Sr6TiMnSn2O14 (Amm2)

This crystal was built from Sr3MnSnO7 (I4mm; itself a constructed crystal) by replacing 50% of the Mn by Ti in an ordered pattern.

The geometry is from r2SCAN (our DFT code, 500 eV cutoff) under symmetry constraints. Single-point runs followed with the hybrid HSE06 (our DFT code). Values from PBEsol (our DFT code) follow a separate relaxation.

Computing times, on virtual CPUs of a shared AMD EPYC server
Method | k-points | One run
r2SCAN (our DFT code) | 6×6×6 | 8.1 min on 6 CPUs
r2SCAN (VASP) | 6×6×6 | not given
PBEsol (our DFT code) | 6×6×6 | 3 min on 4 CPUs
r2SCAN+rVV10 (our DFT code) | 6×6×6 | 3 min on 4 CPUs
HSE06 (our DFT code) | 6×6×6 | 2.9 min on 16 CPUs
PBEsol+DMFT (w2dynamics) | 6×6×6 | not given
One run is the wall time to compute the 24-atom cell from scratch, at fixed geometry with those k-points, plus any analysis of its bands, orbitals and charges, which differs between methods. DMFT's k-points and times are for primitive cells, which can have fewer atoms, and one run covers its bands and all the iterations of its loop.

A machine-learned potential finds that this structure, once disturbed, distorts and gains at least 16 meV per atom. The formation energy's elemental references include antiferromagnetic fcc Mn. The spins were started parallel, and another order may lie lower.

Property | r2SCAN | HSE06 | PBEsol
Band gap (eV) | 1.62 | 2.52 | 1.00
Formation energy (eV/atom) | −2.797 | n/a | −2.602
Spin moment per atom (μB) | 0.12 | 0.12 | 0.12
Volume per atom (Å³) | 13.36 | n/a | 13.22

In r2SCAN the valence edge is mainly O p; the conduction edge is mainly Mn d and Ti d. Dynamical mean-field theory (PBEsol+DMFT in w2dynamics; U = 6.8 eV and J = 0.76 eV on Mn d; a static U of 8 eV on O p) describes the paramagnet at 600 K. Such results depend on U and J. The paramagnet is an insulator, but the Monte Carlo doesn't settle the size of its gap. It has unscreened d moments of up to 3.0 μB.

At 0 K, PBEsol finds it unstable, with imaginary vibration at the zone centre (down to 177i cm⁻¹).

data_Sr6TiMnSn2O14
_symmetry_space_group_name_H-M 'Amm2'
_symmetry_Int_Tables_number 38
_cell_length_a 5.601
_cell_length_b 5.601
_cell_length_c 20.44
_cell_angle_alpha 90
_cell_angle_beta 90
_cell_angle_gamma 90
loop_
_atom_site_label
_atom_site_fract_x
_atom_site_fract_y
_atom_site_fract_z
O1 0 0 0.4902
O2 0.5 0 0.9886
O3 0.5 0 0.177
O4 0 0 0.6758
O5 0.5 0 0.3798
O6 0 0 0.8795
O7 0.2463 0.2538 0.0835
O8 0.2498 0.25 0.2767
Ti1 0.5 0 0.0818
Mn1 0 0 0.5822
Sr1 0 0 0.9987
Sr2 0.5 0 0.4989
Sr3 0 0 0.1758
Sr4 0.5 0 0.6757
Sr5 0 0 0.3693
Sr6 0.5 0 0.868
Sn1 0.5 0 0.2784
Sn2 0 0 0.7777